Relaxed structures from a DFT study of CHF3 adsorbed on a free monolayer of WSe2

They can include metastable forms and reference structures, such as a clean host or a free molecule. Learned potentials proposed many of the starting structures, and made any amorphous part.

A slab (CF3HSe32W16), relaxed in r2SCAN+rVV10 with the first atom held:
53
Lattice="13.1999 0 0 -6.5999 11.4314 0 0 0 20" pbc="T T F"
Se 1.65 0.953 5
Se 4.949 0.953 4.999
Se 8.25 0.953 4.999
Se 11.55 0.953 5
Se 0 3.811 5
Se 3.299 3.811 4.998
Se 6.599 3.811 4.999
Se 9.9 3.811 4.999
Se -1.65 6.669 4.999
Se 1.648 6.668 4.997
Se 4.949 6.669 4.996
Se 8.25 6.67 4.999
Se -3.301 9.527 4.999
Se -0.001 9.527 4.999
Se 3.299 9.528 4.997
Se 6.599 9.527 4.998
W 0 1.906 6.664
W 3.3 1.907 6.664
W 6.6 1.904 6.663
W 9.899 1.905 6.664
W -1.65 4.764 6.664
W 1.65 4.764 6.663
W 4.948 4.765 6.662
W 8.25 4.763 6.662
W -3.299 7.622 6.663
W 0 7.621 6.663
W 3.299 7.622 6.66
W 6.598 7.622 6.662
W -4.951 10.479 6.664
W -1.65 10.479 6.664
W 1.65 10.479 6.663
W 4.95 10.479 6.663
Se 1.65 0.953 8.329
Se 4.95 0.953 8.329
Se 8.249 0.953 8.328
Se 11.55 0.953 8.329
Se 0 3.811 8.329
Se 3.3 3.813 8.33
Se 6.598 3.811 8.325
Se 9.899 3.811 8.328
Se -1.65 6.669 8.329
Se 1.651 6.67 8.327
Se 4.946 6.671 8.323
Se 8.249 6.67 8.325
Se -3.3 9.527 8.329
Se 0 9.527 8.328
Se 3.3 9.526 8.327
Se 6.599 9.525 8.33
H 7.308 5.29 11.075
F 5.34 5.165 11.427
F 6.42 7.05 11.432
C 6.523 5.739 11.688
F 6.787 5.584 12.989

A slab (CF3HSe32W16), relaxed in r2SCAN+rVV10 with the first atom held:
53
Lattice="13.1999 0 0 -6.5999 11.4314 0 0 0 20" pbc="T T F"
Se 1.65 0.953 5
Se 4.95 0.952 5.002
Se 8.25 0.952 5.003
Se 11.55 0.953 5
Se 0 3.812 5.001
Se 3.299 3.811 5.003
Se 6.599 3.811 5.002
Se 9.9 3.811 5.003
Se -1.65 6.668 5.003
Se 1.65 6.668 5.003
Se 4.949 6.668 5.003
Se 8.25 6.668 5.002
Se -3.3 9.526 5.002
Se 0 9.525 5.003
Se 3.299 9.525 5.001
Se 6.6 9.525 5
W 0 1.906 6.664
W 3.3 1.905 6.666
W 6.599 1.906 6.666
W 9.901 1.904 6.666
W -1.648 4.763 6.667
W 1.649 4.763 6.667
W 4.949 4.763 6.667
W 8.249 4.764 6.666
W -3.3 7.621 6.667
W 0 7.621 6.668
W 3.3 7.622 6.667
W 6.6 7.621 6.666
W -4.95 10.479 6.665
W -1.65 10.479 6.667
W 1.65 10.476 6.667
W 4.949 10.478 6.664
Se 11.554 0.95 8.326
Se 1.649 0.953 8.33
Se 4.949 0.953 8.331
Se 8.248 0.951 8.329
Se 0 3.809 8.332
Se 3.299 3.81 8.331
Se 6.6 3.81 8.331
Se 9.9 3.812 8.329
Se -1.65 6.668 8.332
Se 1.65 6.668 8.332
Se 4.95 6.669 8.331
Se 8.249 6.669 8.331
Se -3.301 9.527 8.331
Se 0 9.526 8.332
Se 3.301 9.527 8.333
Se 6.599 9.527 8.33
H 9.204 2.237 11.028
F 11.157 2.412 11.438
F 10.115 0.505 11.459
C 9.978 1.821 11.676
F 9.669 2.004 12.964

A slab (CF3HSe32W16), relaxed in r2SCAN+rVV10 with the first atom held:
53
Lattice="13.1999 0 0 -6.5999 11.4314 0 0 0 20" pbc="T T F"
Se 1.65 0.953 5
Se 4.949 0.952 5.001
Se 8.25 0.952 5.002
Se 11.55 0.953 4.999
Se 0 3.812 5
Se 3.3 3.811 5.002
Se 6.599 3.811 5.001
Se 9.9 3.811 5.003
Se -1.65 6.668 5.002
Se 1.65 6.668 5.002
Se 4.949 6.668 5.002
Se 8.25 6.669 5.001
Se -3.3 9.526 5.002
Se 0 9.526 5.002
Se 3.299 9.525 5
Se 6.6 9.526 5
W 0 1.906 6.664
W 3.3 1.905 6.665
W 6.598 1.906 6.665
W 9.901 1.905 6.665
W -1.648 4.764 6.667
W 1.649 4.763 6.667
W 4.949 4.763 6.667
W 8.249 4.764 6.665
W -3.3 7.621 6.666
W 0 7.621 6.667
W 3.3 7.622 6.667
W 6.6 7.621 6.666
W -4.95 10.479 6.665
W -1.65 10.479 6.666
W 1.65 10.477 6.666
W 4.949 10.478 6.664
Se 1.649 0.953 8.33
Se 4.949 0.953 8.33
Se 8.248 0.951 8.328
Se 11.554 0.95 8.326
Se 0 3.809 8.332
Se 3.299 3.81 8.331
Se 6.6 3.811 8.331
Se 9.9 3.813 8.328
Se -1.65 6.669 8.331
Se 1.65 6.668 8.331
Se 4.95 6.669 8.331
Se 8.249 6.669 8.331
Se -3.301 9.527 8.33
Se 0 9.526 8.331
Se 3.301 9.527 8.332
Se 6.599 9.527 8.33
H 9.274 2.255 10.976
F 10.122 0.506 11.462
F 11.211 2.386 11.472
C 10.008 1.826 11.662
F 9.646 2.029 12.933

A slab (CF3HSe32W16), relaxed in r2SCAN+rVV10 with the first atom held:
53
Lattice="13.1999 0 0 -6.5999 11.4314 0 0 0 20" pbc="T T F"
Se 1.65 0.953 5
Se 4.949 0.953 5.001
Se 8.25 0.953 5.002
Se 11.55 0.953 5
Se 0 3.811 4.999
Se 3.3 3.811 5
Se 6.599 3.811 5
Se 9.9 3.811 5.001
Se -1.65 6.668 5
Se 1.65 6.668 5
Se 4.949 6.668 5
Se 8.25 6.669 5
Se -3.3 9.526 5.001
Se 0 9.526 5.001
Se 3.299 9.525 4.999
Se 6.6 9.526 4.999
W 0.001 1.907 6.664
W 3.299 1.905 6.665
W 6.598 1.907 6.665
W 9.9 1.905 6.665
W -1.648 4.763 6.665
W 1.649 4.763 6.665
W 4.949 4.763 6.665
W 8.248 4.764 6.664
W -3.3 7.621 6.665
W 0 7.621 6.665
W 3.3 7.621 6.665
W 6.6 7.621 6.664
W -4.951 10.479 6.665
W -1.65 10.479 6.665
W 1.651 10.477 6.665
W 4.949 10.477 6.663
Se 11.553 0.949 8.325
Se 1.649 0.953 8.33
Se 4.949 0.953 8.33
Se 8.249 0.952 8.328
Se 0.001 3.811 8.331
Se 3.299 3.811 8.329
Se 6.599 3.811 8.33
Se 9.899 3.814 8.326
Se -1.65 6.668 8.33
Se 1.65 6.668 8.33
Se 4.95 6.669 8.329
Se 8.249 6.669 8.329
Se -3.301 9.526 8.329
Se 0 9.525 8.33
Se 3.301 9.526 8.33
Se 6.599 9.526 8.329
H 9.785 1.975 10.797
F 11.55 2.765 11.323
C 10.483 2.015 11.636
F 10.911 0.787 11.953
F 9.897 2.55 12.713
